Relaxed structures from a DFT study of Mo(PF3)5 adsorbed on Si-terminated hexagonal MoSi2(10-11)

They can include metastable forms and reference structures, such as a clean host or a free molecule. Learned potentials proposed many of the starting structures, and made any amorphous part.

A slab (F15Mo31P5Si70), relaxed in rev-vdW-DF2 with the first 45 atoms held:
121
Lattice="13.8718 0 0 -5.2924 12.8226 0 0 0 25" pbc="T T F"
Si 7.802 1.327 6.018
Si 2.546 1.763 6
Si 3.97 3.891 6.018
Si -1.287 4.328 6
Si 0.137 6.456 6.018
Si 8.752 6.892 6
Si -3.696 9.02 6.018
Si 4.919 9.457 6
Si 6.343 11.585 6.018
Si 1.086 12.021 6
Si 11.927 1.24 6.596
Si 8.094 3.804 6.596
Si 4.261 6.369 6.596
Si 0.429 8.933 6.596
Si -3.404 11.498 6.596
Si 5.538 2.025 7.139
Mo 0.258 2.458 7.148
Si 1.705 4.59 7.139
Mo 10.297 5.023 7.148
Si -2.128 7.154 7.139
Mo 6.464 7.587 7.148
Si 7.911 9.719 7.139
Mo 2.631 10.152 7.148
Si 4.079 12.283 7.139
Mo -1.202 12.716 7.148
Mo 9.633 1.958 7.717
Mo 5.8 4.523 7.717
Mo 1.968 7.087 7.717
Mo -1.865 9.652 7.717
Mo 8.174 12.216 7.717
Mo 7.054 0.176 8.287
Si 1.803 0.589 8.296
Mo 3.221 2.74 8.287
Si 11.842 3.153 8.296
Mo -0.612 5.305 8.287
Si 8.009 5.718 8.296
Mo 9.427 7.869 8.287
Si 4.176 8.282 8.296
Mo 5.594 10.434 8.287
Si 0.343 10.847 8.296
Si 11.172 0.112 8.839
Si 7.34 2.676 8.839
Si 3.507 5.241 8.839
Si -0.326 7.805 8.839
Si -4.159 10.37 8.839
Si 4.681 0.873 9.429
Si 13.304 1.328 9.37
Si 0.849 3.442 9.427
Si 9.471 3.89 9.376
Si 10.889 6.004 9.429
Si 5.643 6.455 9.371
Si 7.059 8.569 9.427
Si 1.807 9.017 9.381
Si 3.223 11.132 9.428
Si -2.027 11.58 9.377
Si 8.793 0.777 10.09
Si 4.962 3.34 10.087
Si 1.137 5.911 10.079
Si -2.698 8.472 10.082
Si 7.331 11.036 10.089
Mo 11.007 1.957 10.477
Mo 7.174 4.522 10.477
Mo 3.351 7.086 10.465
Mo -0.479 9.642 10.537
Mo -4.329 12.223 10.46
Si 2.401 1.548 10.588
Si -1.437 4.115 10.591
Si 8.611 6.677 10.596
Si 4.778 9.242 10.594
Si 0.942 11.809 10.581
Mo 6.53 1.483 11.174
Mo 2.698 4.045 11.176
Mo -1.128 6.607 11.171
Mo 8.905 9.181 11.17
Mo 5.064 11.738 11.178
Mo 0.068 2.215 11.606
Mo 10.108 4.776 11.611
Mo 6.285 7.342 11.607
Mo 2.444 9.901 11.615
Mo -1.395 12.465 11.609
Si 12.545 0.148 11.828
Si 8.726 2.7 11.838
Si 4.905 5.261 11.83
Si -2.759 10.373 11.847
Si 1.078 7.806 11.851
Si 4.199 2.108 12.239
Si 0.369 4.68 12.212
Si 10.432 7.251 12.229
Si 6.583 9.809 12.241
Si 2.73 12.373 12.236
Si 1.644 0.395 12.811
Si 10.243 0.995 12.839
Si 11.701 2.948 12.834
Si 6.416 3.555 12.838
Si 7.872 5.513 12.834
Si 2.614 6.114 12.813
Si 4.053 8.06 12.81
Si 8.781 11.273 12.799
Si -1.276 8.625 12.936
Si 0.204 10.665 12.862
F -1.687 5.995 14.809
F 9.79 9.381 14.897
F 2.716 10.312 14.981
F -1.938 12.386 15.225
F 0.657 5.976 15.279
F 0.448 12.542 15.447
P -0.625 6.834 15.633
Mo -0.611 9.212 15.616
P 1.759 9.394 15.847
F 2.66 8.098 15.893
P -0.739 11.577 15.865
P -2.942 9.135 15.972
F 10.317 7.801 16.563
F -0.926 6.13 17.02
F -3.516 10.136 17.056
F 2.224 10.002 17.239
F -0.922 12.154 17.323
P -0.484 8.955 17.935
F 0.599 7.958 18.516
F -1.722 8.384 18.733
F -0.169 10.161 18.894

A slab (F15Mo31P5Si70), relaxed in rev-vdW-DF2 with the first 45 atoms held:
121
Lattice="13.8718 0 0 -5.2924 12.8226 0 0 0 25" pbc="T T F"
Si 7.802 1.327 6.018
Si 2.546 1.763 6
Si 3.97 3.891 6.018
Si -1.287 4.328 6
Si 0.137 6.456 6.018
Si 8.752 6.892 6
Si -3.696 9.02 6.018
Si 4.919 9.457 6
Si 6.343 11.585 6.018
Si 1.086 12.021 6
Si 11.927 1.24 6.596
Si 8.094 3.804 6.596
Si 4.261 6.369 6.596
Si 0.429 8.933 6.596
Si -3.404 11.498 6.596
Si 5.538 2.025 7.139
Mo 0.258 2.458 7.148
Si 1.705 4.59 7.139
Mo 10.297 5.023 7.148
Si -2.128 7.154 7.139
Mo 6.464 7.587 7.148
Si 7.911 9.719 7.139
Mo 2.631 10.152 7.148
Si 4.079 12.283 7.139
Mo -1.202 12.716 7.148
Mo 9.633 1.958 7.717
Mo 5.8 4.523 7.717
Mo 1.968 7.087 7.717
Mo -1.865 9.652 7.717
Mo 8.174 12.216 7.717
Mo 7.054 0.176 8.287
Si 1.803 0.589 8.296
Mo 3.221 2.74 8.287
Si 11.842 3.153 8.296
Mo -0.612 5.305 8.287
Si 8.009 5.718 8.296
Mo 9.427 7.869 8.287
Si 4.176 8.282 8.296
Mo 5.594 10.434 8.287
Si 0.343 10.847 8.296
Si 11.172 0.112 8.839
Si 7.34 2.676 8.839
Si 3.507 5.241 8.839
Si -0.326 7.805 8.839
Si -4.159 10.37 8.839
Si 4.683 0.875 9.429
Si 13.309 1.326 9.371
Si 0.853 3.44 9.427
Si 9.472 3.888 9.381
Si 10.889 6.003 9.428
Si 5.639 6.451 9.377
Si 7.054 8.567 9.429
Si 1.806 9.021 9.37
Si 3.222 11.135 9.427
Si -2.027 11.584 9.376
Si 8.802 0.782 10.079
Si 4.967 3.343 10.082
Si 1.125 5.907 10.089
Si -2.705 8.47 10.09
Si 7.335 11.034 10.087
Mo 11.017 1.957 10.465
Mo 7.186 4.513 10.537
Mo 3.336 7.094 10.46
Mo -0.491 9.65 10.477
Mo -4.325 12.216 10.477
Si 2.405 1.548 10.596
Si -1.428 4.113 10.594
Si 8.607 6.68 10.581
Si 4.774 9.242 10.588
Si 0.936 11.809 10.591
Mo 6.538 1.478 11.171
Mo 2.699 4.053 11.17
Mo -1.142 6.609 11.178
Mo 8.903 9.176 11.174
Mo 5.071 11.739 11.176
Mo 0.079 2.213 11.608
Mo 10.11 4.772 11.615
Mo 6.271 7.336 11.609
Mo 2.441 9.909 11.606
Mo -1.391 12.47 11.611
Si 12.57 0.131 11.83
Si 4.907 5.244 11.847
Si 1.046 7.842 11.828
Si -2.773 10.393 11.838
Si 8.744 2.677 11.851
Si 4.226 2.122 12.23
Si 0.377 4.68 12.241
Si 10.395 7.244 12.236
Si 6.573 9.802 12.239
Si 2.743 12.373 12.212
Si 1.666 0.384 12.834
Si 10.28 0.985 12.812
Si 11.718 2.931 12.81
Si 2.575 6.144 12.799
Si 4.018 8.088 12.811
Si -1.256 8.688 12.839
Si 0.203 10.642 12.834
Si 8.789 11.249 12.838
Si 6.389 3.495 12.937
Si 7.869 5.537 12.862
F 5.986 0.86 14.803
F 3.584 4.263 14.898
F 10.379 5.185 14.984
F 5.719 7.248 15.229
F 8.33 0.846 15.277
F 8.104 7.411 15.451
P 7.045 1.7 15.63
Mo 7.054 4.078 15.616
P 9.423 4.266 15.849
F 10.327 2.972 15.897
P 6.92 6.442 15.868
P 4.723 3.997 15.971
F 4.107 2.655 16.541
F 6.743 0.993 17.015
F 4.15 4.983 17.069
F 9.885 4.875 17.241
F 6.736 7.017 17.327
P 7.179 3.816 17.934
F 8.267 2.823 18.515
F 5.943 3.234 18.727
F 7.484 5.02 18.898

A slab (F15Mo31P5Si70), relaxed in rev-vdW-DF2 with the first 45 atoms held:
121
Lattice="13.8718 0 0 -5.2924 12.8226 0 0 0 25" pbc="T T F"
Si 7.802 1.327 6.018
Si 2.546 1.763 6
Si 3.97 3.891 6.018
Si -1.287 4.328 6
Si 0.137 6.456 6.018
Si 8.752 6.892 6
Si -3.696 9.02 6.018
Si 4.919 9.457 6
Si 6.343 11.585 6.018
Si 1.086 12.021 6
Si 11.927 1.24 6.596
Si 8.094 3.804 6.596
Si 4.261 6.369 6.596
Si 0.429 8.933 6.596
Si -3.404 11.498 6.596
Si 5.538 2.025 7.139
Mo 0.258 2.458 7.148
Si 1.705 4.59 7.139
Mo 10.297 5.023 7.148
Si -2.128 7.154 7.139
Mo 6.464 7.587 7.148
Si 7.911 9.719 7.139
Mo 2.631 10.152 7.148
Si 4.079 12.283 7.139
Mo -1.202 12.716 7.148
Mo 9.633 1.958 7.717
Mo 5.8 4.523 7.717
Mo 1.968 7.087 7.717
Mo -1.865 9.652 7.717
Mo 8.174 12.216 7.717
Mo 7.054 0.176 8.287
Si 1.803 0.589 8.296
Mo 3.221 2.74 8.287
Si 11.842 3.153 8.296
Mo -0.612 5.305 8.287
Si 8.009 5.718 8.296
Mo 9.427 7.869 8.287
Si 4.176 8.282 8.296
Mo 5.594 10.434 8.287
Si 0.343 10.847 8.296
Si 11.172 0.112 8.839
Si 7.34 2.676 8.839
Si 3.507 5.241 8.839
Si -0.326 7.805 8.839
Si -4.159 10.37 8.839
Si 4.68 0.874 9.43
Si 13.304 1.328 9.368
Si 0.849 3.441 9.426
Si 9.471 3.891 9.376
Si 10.889 6.004 9.429
Si 5.644 6.455 9.371
Si 7.061 8.569 9.427
Si 1.806 9.017 9.381
Si 3.223 11.132 9.428
Si -2.027 11.58 9.378
Si 8.793 0.777 10.09
Si 4.962 3.34 10.087
Si 1.137 5.912 10.077
Si -2.698 8.471 10.082
Si 7.331 11.036 10.09
Mo 11.006 1.957 10.477
Mo 7.174 4.522 10.477
Mo 3.351 7.086 10.464
Mo -0.48 9.641 10.541
Mo -4.33 12.224 10.457
Si 2.4 1.546 10.592
Si -1.438 4.115 10.591
Si 8.611 6.677 10.597
Si 4.778 9.241 10.591
Si 0.941 11.809 10.581
Mo 6.529 1.482 11.174
Mo 2.699 4.044 11.175
Mo -1.129 6.608 11.171
Mo 8.907 9.183 11.175
Mo 5.062 11.736 11.176
Mo 0.068 2.215 11.604
Mo 10.108 4.777 11.611
Mo 6.285 7.341 11.608
Mo 2.445 9.9 11.614
Mo -1.396 12.465 11.613
Si 12.537 0.156 11.828
Si 8.725 2.7 11.837
Si 4.905 5.26 11.83
Si -2.758 10.372 11.843
Si 1.08 7.805 11.851
Si 4.2 2.109 12.24
Si 0.373 4.678 12.207
Si 10.433 7.252 12.232
Si 6.577 9.806 12.242
Si 2.729 12.373 12.236
Si 1.637 0.392 12.815
Si 10.238 0.996 12.841
Si 11.702 2.947 12.833
Si 6.416 3.555 12.838
Si 7.874 5.512 12.835
Si 2.615 6.113 12.811
Si 4.052 8.058 12.808
Si 8.765 11.28 12.782
Si -1.27 8.619 12.944
Si 0.213 10.667 12.864
F -1.547 5.907 14.735
F 2.73 10.299 14.972
F -3.852 10.118 15.107
F -1.856 12.356 15.231
F 0.767 5.946 15.334
F 10.117 7.769 15.514
P -0.556 6.769 15.619
Mo -0.581 9.145 15.625
F 0.512 12.455 15.576
P 1.791 9.374 15.849
F 2.718 8.099 15.914
P -2.92 9.076 15.854
P -0.712 11.505 15.913
F -0.918 6.045 16.982
F 2.239 10.014 17.233
F -3.54 9.326 17.287
F -0.962 12.049 17.375
P -0.428 8.829 17.941
F 0.734 7.892 18.47
F -1.601 8.139 18.735
F -0.186 10.024 18.935

A slab (F15Mo31P5Si70), relaxed in rev-vdW-DF2 with the first 45 atoms held:
121
Lattice="13.8718 0 0 -5.2924 12.8226 0 0 0 25" pbc="T T F"
Si 7.802 1.327 6.018
Si 2.546 1.763 6
Si 3.97 3.891 6.018
Si -1.287 4.328 6
Si 0.137 6.456 6.018
Si 8.752 6.892 6
Si -3.696 9.02 6.018
Si 4.919 9.457 6
Si 6.343 11.585 6.018
Si 1.086 12.021 6
Si 11.927 1.24 6.596
Si 8.094 3.804 6.596
Si 4.261 6.369 6.596
Si 0.429 8.933 6.596
Si -3.404 11.498 6.596
Si 5.538 2.025 7.139
Mo 0.258 2.458 7.148
Si 1.705 4.59 7.139
Mo 10.297 5.023 7.148
Si -2.128 7.154 7.139
Mo 6.464 7.587 7.148
Si 7.911 9.719 7.139
Mo 2.631 10.152 7.148
Si 4.079 12.283 7.139
Mo -1.202 12.716 7.148
Mo 9.633 1.958 7.717
Mo 5.8 4.523 7.717
Mo 1.968 7.087 7.717
Mo -1.865 9.652 7.717
Mo 8.174 12.216 7.717
Mo 7.054 0.176 8.287
Si 1.803 0.589 8.296
Mo 3.221 2.74 8.287
Si 11.842 3.153 8.296
Mo -0.612 5.305 8.287
Si 8.009 5.718 8.296
Mo 9.427 7.869 8.287
Si 4.176 8.282 8.296
Mo 5.594 10.434 8.287
Si 0.343 10.847 8.296
Si 11.172 0.112 8.839
Si 7.34 2.676 8.839
Si 3.507 5.241 8.839
Si -0.326 7.805 8.839
Si -4.159 10.37 8.839
Si 4.684 0.873 9.429
Si 13.305 1.323 9.377
Si 0.849 3.439 9.428
Si 9.471 3.892 9.369
Si 10.887 6.008 9.427
Si 5.639 6.455 9.375
Si 7.056 8.569 9.428
Si 1.809 9.018 9.371
Si 3.226 11.133 9.426
Si -2.026 11.582 9.382
Si 8.791 0.777 10.089
Si 4.961 3.341 10.091
Si 1.13 5.907 10.086
Si -2.698 8.48 10.077
Si 7.344 11.04 10.078
Mo 11.002 1.962 10.461
Mo 7.175 4.521 10.478
Mo 3.342 7.086 10.477
Mo -0.483 9.647 10.467
Mo -4.312 12.211 10.543
Si 2.403 1.552 10.584
Si -1.433 4.113 10.584
Si 8.599 6.681 10.587
Si 4.776 9.239 10.592
Si 0.946 11.805 10.595
Mo 6.525 1.48 11.18
Mo 2.696 4.048 11.176
Mo -1.135 6.609 11.173
Mo 8.906 9.174 11.173
Mo 5.072 11.742 11.169
Mo 0.066 2.207 11.609
Mo 10.106 4.777 11.603
Mo 6.275 7.339 11.609
Mo 2.454 9.904 11.606
Mo -1.384 12.466 11.614
Si 8.717 2.707 11.829
Si 4.892 5.264 11.838
Si 1.066 7.829 11.836
Si 12.568 0.115 11.851
Si -2.76 10.376 11.857
Si 4.189 2.115 12.239
Si 0.364 4.678 12.233
Si 10.41 7.239 12.199
Si 6.6 9.812 12.211
Si 2.752 12.372 12.24
Si 10.247 1.001 12.807
Si 11.683 2.965 12.801
Si 6.414 3.562 12.838
Si 7.872 5.518 12.835
Si 2.58 6.126 12.837
Si 4.044 8.076 12.833
Si -1.236 8.684 12.82
Si 0.228 10.606 12.807
Si 1.671 0.422 12.88
Si 8.76 11.22 12.936
F 9.743 8.562 14.819
F -0.997 12.501 14.882
F 0.682 2.629 15.122
F 5.953 11.822 15.144
F 6.904 9.636 15.269
F 12.378 1.679 15.482
Mo -4.458 11.964 15.64
P 0.021 1.373 15.822
P 7.207 11.107 15.794
P -3.77 9.71 15.855
P -2.209 12.725 15.872
F 3.314 1.45 16.112
F -2.241 9.353 16.052
F 9.544 8.931 17.114
F -1.439 12.186 17.147
F 6.57 10.898 17.224
F -0.011 2.011 17.273
P -4.378 12.097 17.976
F 1.763 0.434 18.633
F -3.783 10.919 18.839
F 8.181 12.32 18.819
